Relaxed structures from a DFT study of C on Si's site next to interstitial C in Si (Fd-3m)

They can include metastable forms and reference structures, such as a clean host or a free molecule. Learned potentials proposed many of the starting structures, and made any amorphous part.

A periodic cell (C2Si255, net moment 2 μB), relaxed in r2SCAN:
257
Lattice="-10.8885 10.8885 10.8885 10.8885 -10.8885 10.8885 10.8885 10.8885 -10.8885" pbc="T T T"
Si 10.88 10.888 -10.871
Si 12.239 9.518 -6.814
Si 9.515 12.256 -6.812
Si 8.149 8.156 -5.457
Si 13.61 8.159 -5.46
Si 10.88 10.889 -5.46
Si 6.799 6.796 -4.086
Si 12.244 6.792 -4.11
Si 4.083 9.524 -4.08
Si 9.512 9.523 -4.11
Si 6.796 12.253 -4.094
Si 4.081 14.984 -4.083
Si 4.085 4.088 -4.049
Si 10.872 8.151 -2.766
Si 5.446 2.725 -2.695
Si 10.885 2.727 -2.718
Si 16.337 2.724 -2.725
Si 8.164 5.443 -2.72
Si 13.607 5.438 -2.743
Si 2.719 5.451 -2.7
Si 5.448 8.164 -2.718
Si 2.721 10.888 -2.721
Si 8.159 10.886 -2.743
Si 5.445 13.616 -2.725
Si 2.723 16.326 -2.7
Si 14.972 1.364 -1.363
Si 12.249 4.095 -1.36
Si 9.53 6.809 -1.368
Si 14.973 6.8 -1.394
Si 6.816 9.528 -1.36
Si 12.232 9.511 -1.428
Si 4.085 12.251 -1.363
Si 9.521 12.252 -1.394
Si 4.084 1.363 -1.335
Si 9.534 1.365 -1.349
Si 20.401 1.365 -1.333
Si 1.356 4.097 -1.333
Si 6.81 4.089 -1.347
Si 4.086 6.813 -1.349
Si 1.356 14.964 -1.349
Si 4.086 17.68 -1.333
Si 1.358 20.413 -1.335
Si 13.59 8.16 -0.069
Si 10.881 10.869 -0.069
Si 5.451 0 0.018
Si 10.895 -0.001 0.005
Si 16.324 0.001 0.005
Si 2.721 2.73 0.018
Si 8.176 2.732 0.012
Si 13.611 2.73 -0.003
Si 19.038 2.733 0.014
Si -0.012 5.46 0.014
Si 5.453 5.455 0.012
Si 10.898 5.469 0.007
Si 2.72 8.174 0.005
Si 8.19 8.177 0.007
Si 5.451 10.89 -0.003
Si 2.722 13.603 0.005
Si -0.011 16.322 0.011
Si 5.454 16.317 0.014
Si 2.721 19.047 0.018
Si 4.091 -1.37 1.371
Si 9.54 -1.366 1.368
Si 20.404 -1.368 1.369
Si 1.351 1.37 1.371
Si 6.815 1.368 1.369
Si 12.255 1.366 1.361
Si 17.679 1.366 1.369
Si 4.089 4.094 1.369
Si 9.541 4.102 1.365
Si 14.965 4.098 1.361
Si 1.355 6.819 1.368
Si 6.823 6.82 1.365
Si 12.264 6.844 1.363
Si 4.087 9.534 1.361
Si 9.565 9.543 1.363
Si 1.355 12.242 1.361
Si 6.819 12.244 1.361
Si 4.087 14.958 1.368
Si 1.353 17.682 1.369
Si 2.721 0 2.723
Si 8.177 0 2.723
Si 13.609 0 2.723
Si 19.042 0 2.723
Si -0.021 2.742 2.72
Si 5.463 2.742 2.725
Si 10.899 2.733 2.721
Si 16.32 2.733 2.725
Si 2.721 5.456 2.723
Si 8.216 5.495 2.729
Si 13.61 5.466 2.723
Si -0.012 8.178 2.725
Si 5.454 8.178 2.721
Si 2.721 10.888 2.723
Si 8.187 10.889 2.723
Si -0.012 13.599 2.721
Si 5.454 13.599 2.725
Si 2.721 16.321 2.723
Si -0.022 19.034 2.725
Si 11.013 8.292 2.752
Si 6.815 -1.368 4.076
Si 12.255 -1.366 4.085
Si 17.679 -1.366 4.077
Si 4.091 1.37 4.075
Si 9.54 1.366 4.077
Si 14.963 1.366 4.085
Si 1.353 4.094 4.076
Si 6.837 4.116 4.077
Si 12.254 4.098 4.085
Si -1.381 6.82 4.081
Si 4.087 6.819 4.077
Si 9.603 6.882 4.081
Si 1.355 9.534 4.085
Si 6.819 9.533 4.085
Si -1.377 12.244 4.085
Si 4.087 12.242 4.085
Si 1.355 14.958 4.077
Si -1.395 17.661 4.077
Si 4.089 17.683 4.076
Si 8.176 -2.732 5.434
Si 13.611 -2.73 5.449
Si 5.451 0 5.428
Si 10.895 0.001 5.44
Si 16.324 -0.001 5.44
Si -2.734 2.732 5.434
Si 2.721 2.73 5.428
Si 8.181 2.733 5.432
Si 13.607 2.73 5.449
Si -0.011 5.455 5.434
Si 5.454 5.46 5.432
Si 10.898 5.461 5.449
Si -2.748 8.176 5.439
Si 2.722 8.174 5.44
Si 8.183 8.177 5.449
Si -0.009 10.89 5.449
Si 5.451 10.886 5.449
Si -2.74 13.6 5.449
Si 2.72 13.603 5.44
Si -0.012 16.317 5.432
Si -5.438 10.869 5.515
Si 9.53 -6.809 6.814
Si 6.81 -4.089 6.792
Si 12.249 -4.095 6.806
Si 4.084 -1.364 6.781
Si 9.534 -1.365 6.794
Si 1.357 1.363 6.781
Si 6.818 1.365 6.779
Si 12.247 1.364 6.809
Si -1.368 4.089 6.792
Si 4.086 4.097 6.779
Si 9.532 4.093 6.803
Si -4.088 6.809 6.814
Si 1.356 6.813 6.794
Si 6.814 6.811 6.803
Si 12.246 6.8 6.84
Si -1.374 9.528 6.806
Si 4.085 9.526 6.809
Si 9.521 9.525 6.84
Si 6.816 12.249 6.806
Si -4.079 12.252 6.84
Si 1.357 12.251 6.809
Si -1.372 14.966 6.803
Si 4.086 14.964 6.794
Si -6.79 9.511 6.874
Si 5.446 -2.725 8.14
Si 2.721 0 8.132
Si 8.172 0.002 8.146
Si -0.004 2.725 8.14
Si 5.459 2.738 8.122
Si 2.723 5.451 8.146
Si 10.872 -8.151 8.212
Si 8.164 -5.443 8.166
Si 10.885 -2.727 8.164
Si 10.882 2.724 8.17
Si -2.722 5.443 8.166
Si 8.166 5.445 8.168
Si -5.43 8.151 8.212
Si -0.006 8.164 8.164
Si 5.445 8.161 8.171
Si 10.885 8.164 8.194
Si -8.167 10.888 8.203
Si -2.717 10.886 8.188
Si 2.721 10.888 8.167
Si 8.159 10.891 8.188
Si 6.799 -6.796 9.531
Si 9.517 -4.078 9.531
Si 6.809 -1.364 9.494
Si 12.245 -1.362 9.525
Si 4.099 1.378 9.46
Si 9.514 1.36 9.528
Si -4.075 4.078 9.531
Si 1.357 4.088 9.494
Si 6.801 4.08 9.521
Si -1.357 6.796 9.531
Si 4.081 6.793 9.528
Si 9.521 6.799 9.542
Si 1.359 9.524 9.525
Si 6.796 9.524 9.54
Si -4.071 9.523 9.555
Si 5.45 0.019 10.819
Si 2.741 2.729 10.819
Si 5.432 -5.427 10.885
Si 8.148 -2.711 10.885
Si 10.88 -0.002 10.885
Si -2.706 2.711 10.885
Si 8.141 2.712 10.895
Si 0.01 5.427 10.885
Si 5.433 5.42 10.895
Si -2.707 8.156 10.902
Si 2.719 8.158 10.885
Si 8.154 8.156 10.9
Si 3.947 -1.226 12.122
Si 1.495 1.226 12.122
Si 9.512 -1.355 12.249
Si 1.366 6.791 12.249
Si 4.075 9.523 12.249
Si 9.493 -6.772 12.257
Si 6.728 -4.007 12.253
Si 6.766 1.346 12.251
Si -1.286 4.007 12.253
Si 4.067 4.045 12.251
Si 9.508 4.068 12.253
Si -4.051 6.772 12.258
Si 6.789 6.787 12.253
C 2.721 0 12.897
Si 8.114 -5.393 13.605
Si 5.317 -2.596 13.582
Si 8.144 0 13.611
Si 0.125 2.596 13.582
Si 5.317 2.596 13.641
Si -2.672 5.393 13.605
Si 2.721 5.423 13.611
Si 8.114 5.393 13.618
Si -5.425 8.146 13.609
Si 0.011 8.156 13.614
Si 5.431 8.156 13.609
C 2.721 0 14.325
Si 6.789 -6.787 14.969
Si 4.067 -4.045 14.971
Si 6.766 -1.346 14.971
Si -1.324 1.346 14.971
Si 1.375 4.045 14.971
Si 6.728 4.006 14.969
Si -4.066 4.068 14.969
Si -1.347 6.787 14.969
Si 4.076 6.791 14.974
Si 1.495 -1.226 15.1
Si 3.947 1.226 15.1
Si 5.433 -5.42 16.328
Si -2.699 2.712 16.328
Si -5.435 5.433 16.323
Si 0.009 5.42 16.327
Si 5.432 5.427 16.338
Si 2.74 -2.729 16.404
Si -0.008 0.019 16.403
Si 2.702 2.729 16.403
Si 1.343 1.378 17.762

A periodic cell (C2Si255, charge -1, net moment 1 μB), relaxed in r2SCAN:
257
Lattice="-10.8885 10.8885 10.8885 10.8885 -10.8885 10.8885 10.8885 10.8885 -10.8885" pbc="T T T"
Si 9.548 6.854 -6.806
Si 6.854 9.548 -6.806
Si 5.501 5.501 -5.434
Si 10.887 5.473 -5.443
Si 8.307 8.307 -5.416
Si 5.473 10.888 -5.443
Si 4.119 4.12 -4.091
Si 9.534 4.101 -4.081
Si 14.953 4.106 -4.088
Si 6.892 6.892 -4.089
Si 12.232 6.855 -4.084
Si 4.101 9.534 -4.081
Si 6.855 12.232 -4.084
Si 4.106 14.953 -4.088
Si 9.669 9.67 -3.949
Si 5.459 2.733 -2.734
Si 10.885 2.731 -2.718
Si 16.317 2.735 -2.735
Si 2.733 5.459 -2.734
Si 8.177 5.464 -2.716
Si 13.594 5.474 -2.73
Si 5.464 8.177 -2.716
Si 2.731 10.885 -2.718
Si 5.474 13.595 -2.73
Si 2.735 16.318 -2.735
Si 10.901 8.161 -2.642
Si 8.161 10.901 -2.642
Si 9.526 1.364 -1.358
Si 6.811 4.094 -1.364
Si 12.248 4.097 -1.361
Si 4.094 6.811 -1.364
Si 1.364 9.526 -1.358
Si 4.097 12.248 -1.361
Si 9.527 6.797 -1.322
Si 6.797 9.527 -1.323
Si 10.888 0 0.001
Si 2.73 2.73 -0.038
Si 8.159 2.723 0.005
Si 13.611 2.728 -0.004
Si 5.443 5.443 0.003
Si 10.888 5.434 0.025
Si 2.723 8.159 0.005
Si 8.161 8.162 0.028
Si -0.001 10.888 0.001
Si 5.434 10.888 0.025
Si 2.727 13.612 -0.004
Si 1.375 1.375 1.309
Si 17.687 1.359 1.318
Si 1.359 17.688 1.318
Si 14.987 -1.36 1.361
Si 6.788 1.359 1.361
Si 12.253 1.361 1.359
Si 4.076 4.076 1.354
Si 9.522 4.072 1.376
Si 14.982 4.076 1.365
Si 1.359 6.789 1.361
Si 6.798 6.798 1.377
Si 12.254 6.79 1.389
Si 4.072 9.523 1.376
Si 9.524 9.524 1.387
Si 1.361 12.253 1.359
Si 6.789 12.254 1.39
Si -1.36 14.987 1.361
Si 4.075 14.983 1.365
Si 5.421 -2.709 2.713
Si 10.888 -2.712 2.729
Si 16.363 -2.707 2.732
Si 2.726 0 2.659
Si 8.154 -0.003 2.719
Si 13.621 0.002 2.719
Si 19.05 -0.001 2.659
Si 0 2.726 2.659
Si 5.412 2.706 2.732
Si 10.888 2.711 2.729
Si 16.354 2.708 2.713
Si -2.709 5.421 2.713
Si 2.706 5.412 2.732
Si 8.153 5.43 2.736
Si 13.621 5.426 2.736
Si -0.003 8.155 2.719
Si 5.43 8.153 2.736
Si 10.887 8.157 2.74
Si -2.713 10.888 2.729
Si 2.711 10.888 2.729
Si 8.157 10.887 2.74
Si 0.001 13.621 2.719
Si 5.426 13.622 2.736
Si -2.708 16.364 2.732
Si 2.708 16.355 2.713
Si -0.001 19.05 2.659
Si 1.194 -1.195 3.965
Si -1.195 1.194 3.965
Si 9.52 -4.068 4.091
Si 14.994 -4.065 4.087
Si 3.994 -3.995 4.085
Si 6.784 -1.354 4.082
Si 12.256 -1.354 4.083
Si 4.033 1.34 4.082
Si 9.52 1.353 4.083
Si 14.992 1.353 4.082
Si -3.996 3.994 4.085
Si 1.339 4.034 4.082
Si 6.782 4.064 4.087
Si 12.255 4.067 4.091
Si -1.355 6.784 4.082
Si 4.064 6.782 4.087
Si 9.519 6.792 4.092
Si -4.068 9.521 4.091
Si 1.352 9.52 4.083
Si 6.792 9.52 4.092
Si -1.354 12.256 4.083
Si 4.066 12.255 4.091
Si -4.065 14.994 4.087
Si 1.353 14.992 4.082
C -0.001 -0.001 4.716
Si 5.385 -5.386 5.433
Si 10.888 -5.431 5.445
Si 8.151 -2.708 5.445
Si 13.623 -2.709 5.444
Si 2.578 -2.579 5.401
Si 5.414 0 5.445
Si 10.888 0 5.443
Si -2.579 2.578 5.401
Si 8.152 2.709 5.444
Si 13.624 2.707 5.445
Si -5.386 5.385 5.433
Si 0 5.415 5.445
Si 10.888 5.43 5.445
Si 8.144 8.144 5.448
Si -2.708 8.151 5.445
Si 2.708 8.152 5.444
Si -5.431 10.888 5.445
Si -0.001 10.888 5.443
Si 5.43 10.888 5.445
Si -2.71 13.624 5.444
Si 2.707 13.625 5.445
Si 2.58 2.58 5.472
Si 5.386 5.386 5.454
C -0.001 -0.001 6.157
Si 9.519 -6.793 6.799
Si 6.781 -4.065 6.801
Si 12.255 -4.069 6.8
Si 9.52 -1.352 6.804
Si 4.032 -1.344 6.805
Si 6.786 1.353 6.807
Si 12.255 1.351 6.804
Si -1.345 4.032 6.805
Si 3.995 3.995 6.799
Si 9.52 4.068 6.799
Si -4.066 6.781 6.801
Si 1.353 6.786 6.807
Si 6.768 6.768 6.797
Si 12.256 6.792 6.799
Si -6.793 9.52 6.799
Si -1.352 9.52 6.804
Si 4.067 9.521 6.8
Si 9.517 9.517 6.797
Si -4.069 12.255 6.8
Si 1.351 12.256 6.804
Si 6.792 12.256 6.799
Si 1.218 1.218 6.939
Si 8.152 -5.43 8.153
Si 5.413 -2.707 8.158
Si 10.887 -2.711 8.159
Si 2.726 -0.014 8.246
Si 8.156 0.002 8.171
Si -0.014 2.727 8.246
Si 5.423 2.711 8.172
Si 10.888 2.71 8.159
Si -2.707 5.413 8.158
Si 2.71 5.423 8.172
Si 8.154 5.429 8.155
Si -5.43 8.152 8.153
Si 0.002 8.156 8.171
Si 5.428 8.154 8.155
Si 10.889 8.158 8.151
Si -2.711 10.887 8.159
Si 2.71 10.889 8.159
Si 8.158 10.889 8.151
Si 6.798 -6.799 9.512
Si 12.254 -6.794 9.502
Si 4.077 -4.078 9.535
Si 9.523 -4.071 9.511
Si 6.79 -1.361 9.527
Si 9.523 1.362 9.531
Si -4.079 4.077 9.535
Si 6.793 4.076 9.524
Si 12.253 4.07 9.511
Si -6.799 6.798 9.512
Si -1.361 6.791 9.527
Si 4.076 6.794 9.524
Si 9.521 6.793 9.502
Si -4.072 9.523 9.511
Si 1.361 9.524 9.531
Si 6.792 9.522 9.502
Si -6.794 12.254 9.502
Si 4.07 12.253 9.511
Si 1.377 -1.378 9.598
Si -1.379 1.378 9.598
Si 4.09 1.361 9.566
Si 1.36 4.09 9.566
Si 8.161 -8.162 10.858
Si 5.444 -5.445 10.886
Si 10.887 -5.435 10.86
Si 2.736 -2.737 10.934
Si 8.16 -2.724 10.884
Si -0.001 0 10.924
Si 5.453 0 10.914
Si -2.737 2.736 10.934
Si 2.726 2.726 10.916
Si 8.164 2.728 10.894
Si -5.445 5.444 10.886
Si 5.444 5.444 10.892
Si 10.889 5.434 10.86
Si -0.001 5.453 10.914
Si -8.162 8.161 10.858
Si -2.724 8.16 10.884
Si 2.728 8.165 10.894
Si 8.157 8.157 10.85
Si -5.435 10.887 10.86
Si 5.434 10.889 10.86
Si 9.528 -6.8 12.206
Si 9.526 -1.366 12.248
Si 6.811 6.811 12.243
Si -6.8 9.528 12.206
Si -1.366 9.526 12.248
Si 9.512 9.512 12.197
Si 6.812 -4.095 12.253
Si 4.098 -1.366 12.278
Si 1.363 1.364 12.275
Si 6.815 1.365 12.265
Si -1.366 4.098 12.278
Si 4.089 4.089 12.265
Si -4.095 6.812 12.253
Si 1.365 6.816 12.265
Si 5.461 -2.734 13.624
Si 2.73 0.001 13.628
Si 0 2.73 13.628
Si 5.457 2.734 13.624
Si -2.734 5.461 13.624
Si 2.734 5.458 13.624
Si 4.119 -4.121 14.98
Si 1.37 -1.372 14.981
Si -1.372 1.371 14.981
Si 4.095 1.368 14.98
Si -4.121 4.12 14.98
Si 1.368 4.096 14.98
Si 2.744 -2.745 16.33
Si -0.001 0 16.333
Si -2.745 2.744 16.33
Si 2.743 2.744 16.337
Si 1.37 1.37 17.686
Si 2.729 -0.002 19.039
Si -0.002 2.729 19.039
Si 1.361 -1.362 20.394
Si -1.363 1.361 20.394
Si -0.001 0 21.749
